Relaxed surfaces of SiTi3Fe4 (Im-3m)

Miller indices refer to the conventional cell with roughly a = 5.8 Å. A slab's termination, or an adsorbate's site, needn't be the most stable one. Unless it was free, the lattice is the bulk crystal's, which may come from another functional.

A (110) slab (12 Fe, 3 Si and 9 Ti atoms), relaxed in r2SCAN with the first 8 atoms held:
24
Lattice="4.9886 0 0 -1.6629 4.7033 0 0 0 24.883" pbc="T T F"
Si 0 0 11.423
Fe 2.494 0 11.423
Fe -0.831 2.352 11.423
Ti 1.663 2.352 11.423
Fe 0.831 1.176 13.46
Ti 3.326 1.176 13.46
Ti 0 3.527 13.46
Fe 2.494 3.527 13.46
Ti 0 0 7.224
Si 1.663 2.352 7.437
Fe 2.494 0 7.47
Fe -0.831 2.352 7.47
Fe 0.826 1.168 9.398
Ti 3.341 1.165 9.355
Ti -0.016 3.539 9.355
Fe 2.5 3.535 9.398
Ti 0 0 15.53
Fe 2.494 0 15.493
Fe -0.831 2.352 15.493
Si 1.663 2.352 15.467
Fe 0.789 1.116 17.393
Fe 2.537 3.588 17.393
Ti 3.213 1.255 17.577
Ti 0.113 3.448 17.577

A (211) slab (20 Fe, 5 Si and 15 Ti atoms), relaxed in r2SCAN with the first 16 atoms held:
40
Lattice="4.9886 0 0 0 8.1464 0 0 0 25.2825" pbc="T T F"
Fe 0.831 2.037 10.877
Ti 3.326 2.037 10.877
Fe 0.831 6.11 10.877
Ti 3.326 6.11 10.877
Si 1.663 0 12.053
Fe 4.157 0 12.053
Ti 1.663 4.073 12.053
Fe 4.157 4.073 12.053
Ti 0 2.037 13.229
Fe 2.494 2.037 13.229
Ti 0 6.11 13.229
Fe 2.494 6.11 13.229
Fe 0.831 0 14.405
Ti 3.326 0 14.405
Fe 0.831 4.073 14.405
Si 3.326 4.073 14.405
Ti 3.426 4.073 7.433
Fe 0.764 0 7.531
Fe 1.02 4.073 7.547
Si 3.288 0 7.57
Ti 1.645 2.047 8.406
Ti 1.645 6.1 8.406
Fe 4.137 2.05 8.572
Fe 4.137 6.096 8.572
Ti 0.034 0 9.703
Si 0.032 4.073 9.732
Fe 2.528 4.073 9.71
Fe 2.482 0 9.765
Fe 4.149 2.035 15.59
Ti 1.682 2.07 15.617
Ti 1.682 6.077 15.617
Fe 4.149 6.112 15.59
Si 0.015 0 16.661
Fe 2.518 0 16.761
Fe 2.574 4.073 16.811
Ti 0.016 4.073 16.863
Fe 0.869 1.926 17.692
Fe 0.869 6.22 17.692
Ti 3.471 1.894 17.942
Ti 3.471 6.253 17.942

A (310) slab (24 Fe, 6 Si and 18 Ti atoms), relaxed in r2SCAN with the first 16 atoms held:
48
Lattice="5.7604 0 0 -2.8802 9.1079 0 0 0 24.7187" pbc="T T F"
Fe 1.44 1.822 10.993
Fe 4.32 1.822 10.993
Ti 0 6.376 10.993
Ti 2.88 6.376 10.993
Ti 0 0 11.904
Si 2.88 0 11.904
Fe -1.44 4.554 11.904
Fe 1.44 4.554 11.904
Ti 0 2.732 12.815
Ti 2.88 2.732 12.815
Fe -1.44 7.286 12.815
Fe 1.44 7.286 12.815
Fe 1.44 0.911 13.726
Fe 4.32 0.911 13.726
Ti 0 5.465 13.726
Si 2.88 5.465 13.726
Ti 0 4.273 7.439
Ti 2.88 4.52 7.375
Fe -1.513 9.071 7.566
Fe 1.513 9.071 7.566
Ti 0 7.311 8.126
Fe 1.473 2.864 8.29
Fe 4.288 2.864 8.29
Si 2.88 7.306 8.383
Ti 2.88 0.89 9.123
Ti 0 0.968 9.102
Fe -1.442 5.47 9.138
Fe 1.442 5.47 9.138
Si 0 3.642 10.121
Ti 2.88 3.637 10.081
Fe -1.425 8.173 10.095
Fe 1.425 8.173 10.095
Fe 1.441 3.66 14.632
Fe 4.319 3.66 14.632
Ti 0 8.224 14.609
Ti 2.88 8.186 14.648
Si 0 1.798 15.485
Ti 2.88 1.812 15.617
Fe -1.457 6.365 15.578
Fe 1.457 6.365 15.578
Fe -1.495 9.033 16.403
Fe 1.495 9.033 16.403
Ti 2.88 4.499 16.483
Ti 0 4.488 16.599
Fe 1.416 2.73 17.137
Fe 4.344 2.73 17.137
Si 0 7.426 17.148
Ti 2.88 7.416 17.377

A (321) slab (28 Fe, 7 Si and 21 Ti atoms), relaxed in r2SCAN with the first 24 atoms held:
56
Lattice="4.9886 0 0 -1.6629 12.4438 0 0 0 24.7069" pbc="T T F"
Fe 0.831 3.111 10.429
Ti 3.326 3.111 10.429
Ti 0 9.333 10.429
Fe 2.494 9.333 10.429
Ti 1.663 0.889 11.199
Fe 4.157 0.889 11.199
Fe 0.831 7.111 11.199
Si 3.326 7.111 11.199
Ti 1.663 4.889 11.969
Fe 4.157 4.889 11.969
Fe 0.831 11.111 11.969
Ti 3.326 11.111 11.969
Si 0 2.667 12.738
Fe 2.494 2.667 12.738
Fe -0.831 8.888 12.738
Ti 1.663 8.888 12.738
Fe 0.831 0.444 13.508
Ti 3.326 0.444 13.508
Ti 0 6.666 13.508
Fe 2.494 6.666 13.508
Fe 0.831 4.444 14.278
Ti 3.326 4.444 14.278
Si 0 10.666 14.278
Fe 2.494 10.666 14.278
Ti 3.159 5.706 7.367
Ti 0.14 12.006 7.468
Fe 0.825 5.616 7.586
Fe 2.717 11.872 7.564
Ti 3.324 9.754 8.028
Si 1.668 3.513 8.224
Fe 4.116 3.617 8.218
Fe 0.823 9.879 8.258
Ti -0.026 1.33 8.756
Ti 1.635 7.571 8.832
Fe 2.494 1.343 8.914
Fe -0.889 7.524 8.889
Ti -0.027 5.349 9.651
Fe 2.481 5.343 9.684
Fe -0.808 11.563 9.69
Si 1.698 11.558 9.721
Ti 1.638 2.238 15.049
Fe 4.187 2.248 14.988
Fe 0.827 8.422 15.041
Ti 3.324 8.455 15.064
Si 1.683 6.176 15.747
Fe 2.531 0.013 15.775
Fe 4.154 6.213 15.801
Ti -1.608 12.4 15.947
Fe 2.562 4.012 16.435
Fe -0.842 10.057 16.49
Ti 1.562 10.244 16.641
Ti 0.018 4.061 16.712
Si 3.374 1.836 17.124
Fe 2.481 7.98 17.1
Fe 0.843 1.866 17.151
Ti 0.118 7.79 17.308

A (431) slab (40 Fe, 10 Si and 30 Ti atoms), relaxed in r2SCAN with the first 28 atoms held:
80
Lattice="4.9886 0 0 1.6629 16.9581 0 0 0 25.997" pbc="T T F"
Ti 1.663 1.304 11.304
Fe 4.157 1.304 11.304
Fe 2.494 9.783 11.304
Si 4.989 9.783 11.304
Fe 0.831 7.501 11.869
Ti 3.326 7.501 11.869
Ti 1.663 15.98 11.869
Fe 4.157 15.98 11.869
Si 1.663 5.218 12.434
Fe 4.157 5.218 12.434
Fe 2.494 13.697 12.434
Ti 4.989 13.697 12.434
Fe 2.494 2.935 12.999
Ti 4.989 2.935 12.999
Ti 3.326 11.414 12.999
Fe 5.82 11.414 12.999
Fe 0.831 0.652 13.563
Si 3.326 0.652 13.563
Ti 1.663 9.131 13.563
Fe 4.157 9.131 13.563
Fe 2.494 6.848 14.128
Ti 4.989 6.848 14.128
Ti 3.326 15.327 14.128
Fe 5.82 15.327 14.128
Fe 0.831 4.566 14.693
Ti 3.326 4.566 14.693
Si 1.663 13.045 14.693
Fe 4.157 13.045 14.693
Ti 1.548 0.52 7.416
Fe 4.193 0.31 7.604
Ti 1.79 14.968 7.887
Fe 4.21 15.138 8.046
Fe 0.815 6.411 8.108
Si 3.274 6.442 8.141
Ti 1.639 4.189 8.34
Ti 4.889 12.805 8.416
Fe 4.086 4.212 8.625
Fe 2.457 12.718 8.627
Ti 3.416 10.382 8.992
Fe 2.498 1.961 9.052
Si 4.966 1.995 9.114
Fe 5.828 10.563 9.143
Ti 1.594 8.205 9.49
Ti 5.003 16.634 9.592
Fe 2.51 16.655 9.62
Fe 4.112 8.132 9.651
Fe 2.458 5.838 10.229
Ti 5.011 5.846 10.171
Si 3.327 14.366 10.202
Fe 5.82 14.359 10.177
Fe 0.837 3.571 10.731
Ti 3.299 3.601 10.726
Ti 1.658 12.059 10.705
Fe 4.151 12.074 10.737
Fe 4.16 2.28 15.234
Ti 1.687 2.283 15.281
Fe 2.49 10.765 15.263
Ti 5.006 10.77 15.298
Fe 2.506 0.022 15.786
Ti 4.975 0.033 15.825
Si 3.292 8.478 15.762
Fe 5.797 8.472 15.797
Fe 4.157 6.175 16.368
Fe 2.501 14.683 16.365
Ti 5.012 14.674 16.389
Ti 1.681 6.17 16.523
Fe 2.535 3.848 16.847
Si 5.004 3.881 16.867
Ti 3.342 12.391 17.013
Fe 5.874 12.442 16.973
Fe 0.846 1.626 17.387
Fe 4.167 10.025 17.379
Ti 3.342 1.683 17.635
Ti 1.68 10.119 17.621
Fe 2.265 7.962 17.885
Fe 5.817 16.317 17.947
Ti 4.841 7.831 17.963
Si 3.305 16.402 17.968
Fe 4.175 14.25 18.425
Ti 1.826 14.152 18.64

A (431) slab (40 Fe, 10 Si and 30 Ti atoms), relaxed in r2SCAN with the first 32 atoms held:
80
Lattice="4.9886 0 0 1.6629 16.9581 0 0 0 25.4322" pbc="T T F"
Fe 2.494 1.957 10.739
Si 4.989 1.957 10.739
Ti 3.326 10.436 10.739
Fe 5.82 10.436 10.739
Ti 1.663 8.153 11.304
Fe 4.157 8.153 11.304
Fe 2.494 16.632 11.304
Ti 4.989 16.632 11.304
Fe 2.494 5.87 11.869
Ti 4.989 5.87 11.869
Si 3.326 14.349 11.869
Fe 5.82 14.349 11.869
Fe 0.831 3.587 12.434
Ti 3.326 3.587 12.434
Ti 1.663 12.066 12.434
Fe 4.157 12.066 12.434
Ti 1.663 1.304 12.999
Fe 4.157 1.304 12.999
Fe 2.494 9.783 12.999
Si 4.989 9.783 12.999
Fe 0.831 7.501 13.563
Ti 3.326 7.501 13.563
Ti 1.663 15.98 13.563
Fe 4.157 15.98 13.563
Si 1.663 5.218 14.128
Fe 4.157 5.218 14.128
Fe 2.494 13.697 14.128
Ti 4.989 13.697 14.128
Fe 2.494 2.935 14.693
Ti 4.989 2.935 14.693
Ti 3.326 11.414 14.693
Fe 5.82 11.414 14.693
Ti 1.828 7.138 7.474
Fe 2.476 15.53 7.548
Fe 4.393 7.061 7.553
Si 4.946 15.562 7.576
Ti 4.956 4.923 7.844
Ti 3.288 13.36 7.797
Fe 2.504 4.932 8.07
Fe 5.772 13.35 8.078
Ti 3.41 2.545 8.433
Fe 0.85 2.703 8.588
Si 1.645 11.118 8.576
Fe 4.117 11.132 8.596
Ti 1.597 0.371 8.93
Ti 4.983 8.839 8.907
Fe 4.111 0.304 9.083
Fe 2.5 8.823 9.061
Fe 0.859 6.535 9.641
Ti 1.678 14.977 9.621
Si 3.365 6.528 9.675
Fe 4.119 14.982 9.671
Ti 1.663 4.227 10.145
Fe 4.157 4.235 10.185
Fe 2.483 12.718 10.206
Ti 4.954 12.721 10.16
Si 3.326 0.638 15.237
Fe 4.163 9.163 15.226
Fe 0.837 0.652 15.254
Ti 1.643 9.161 15.27
Ti 5.011 6.845 15.826
Fe 2.499 6.855 15.8
Ti 3.318 15.332 15.842
Fe 5.807 15.298 15.811
Si 1.691 13.003 16.326
Fe 0.889 4.585 16.395
Ti 3.356 4.554 16.447
Fe 4.16 13.021 16.373
Fe 4.209 2.24 16.805
Fe 2.522 10.756 16.831
Ti 1.74 2.246 17.02
Ti 4.981 10.85 17.077
Fe 0.832 8.476 17.399
Si 3.303 8.569 17.403
Fe 4.129 16.837 17.39
Ti 4.891 0.009 17.551
Fe 2.457 14.698 17.825
Fe 4.177 6.426 17.856
Ti 5.101 14.474 18.014
Ti 1.817 6.295 18.063

A (210) slab (32 Fe, 8 Si and 24 Ti atoms), relaxed in r2SCAN with the first 24 atoms held:
64
Lattice="5.7604 0 0 0 12.8806 0 0 0 24.3604" pbc="T T F"
Fe 1.44 3.22 10.57
Fe 4.32 3.22 10.57
Fe 1.44 9.66 10.57
Fe 4.32 9.66 10.57
Ti 0 1.288 11.214
Si 2.88 1.288 11.214
Ti 0 7.728 11.214
Ti 2.88 7.728 11.214
Fe 1.44 5.796 11.858
Fe 4.32 5.796 11.858
Fe 1.44 12.237 11.858
Fe 4.32 12.237 11.858
Ti 0 3.864 12.502
Ti 2.88 3.864 12.502
Si 0 10.304 12.502
Ti 2.88 10.304 12.502
Fe 1.44 1.932 13.146
Fe 4.32 1.932 13.146
Fe 1.44 8.372 13.146
Fe 4.32 8.372 13.146
Ti 0 0 13.79
Ti 2.88 0 13.79
Ti 0 6.44 13.79
Si 2.88 6.44 13.79
Ti 0 6.084 7.401
Ti 2.88 6.408 7.396
Ti 2.88 12.777 7.351
Si 0 12.711 7.571
Fe 1.483 11.007 8.116
Fe 4.277 11.007 8.116
Fe 1.471 4.611 8.179
Fe 4.289 4.611 8.179
Ti 0 2.639 8.433
Ti 0 8.987 8.501
Ti 2.88 2.632 8.618
Si 2.88 9.081 8.721
Fe 1.437 7.13 9.241
Fe 4.323 7.13 9.241
Fe 1.46 0.676 9.256
Fe 4.301 0.676 9.256
Ti 2.88 11.63 9.945
Si 0 5.151 9.999
Ti 2.88 5.177 9.971
Ti 0 11.551 9.969
Fe 1.444 4.511 14.402
Fe 4.317 4.511 14.402
Fe 1.429 10.95 14.392
Fe 4.332 10.95 14.392
Si 0 2.543 15.025
Ti 2.88 2.567 15.133
Ti 0 9.045 15.109
Ti 2.88 8.946 15.163
Fe 1.438 0.613 15.642
Fe 4.322 0.613 15.642
Fe 1.376 7.021 15.655
Fe 4.385 7.021 15.655
Si 2.88 11.624 16.212
Ti 2.88 5.237 16.337
Ti 0 5.037 16.412
Ti 0 11.606 16.443
Fe 1.455 3.306 16.773
Fe 4.305 3.306 16.773
Fe 1.471 9.794 16.797
Fe 4.289 9.794 16.797
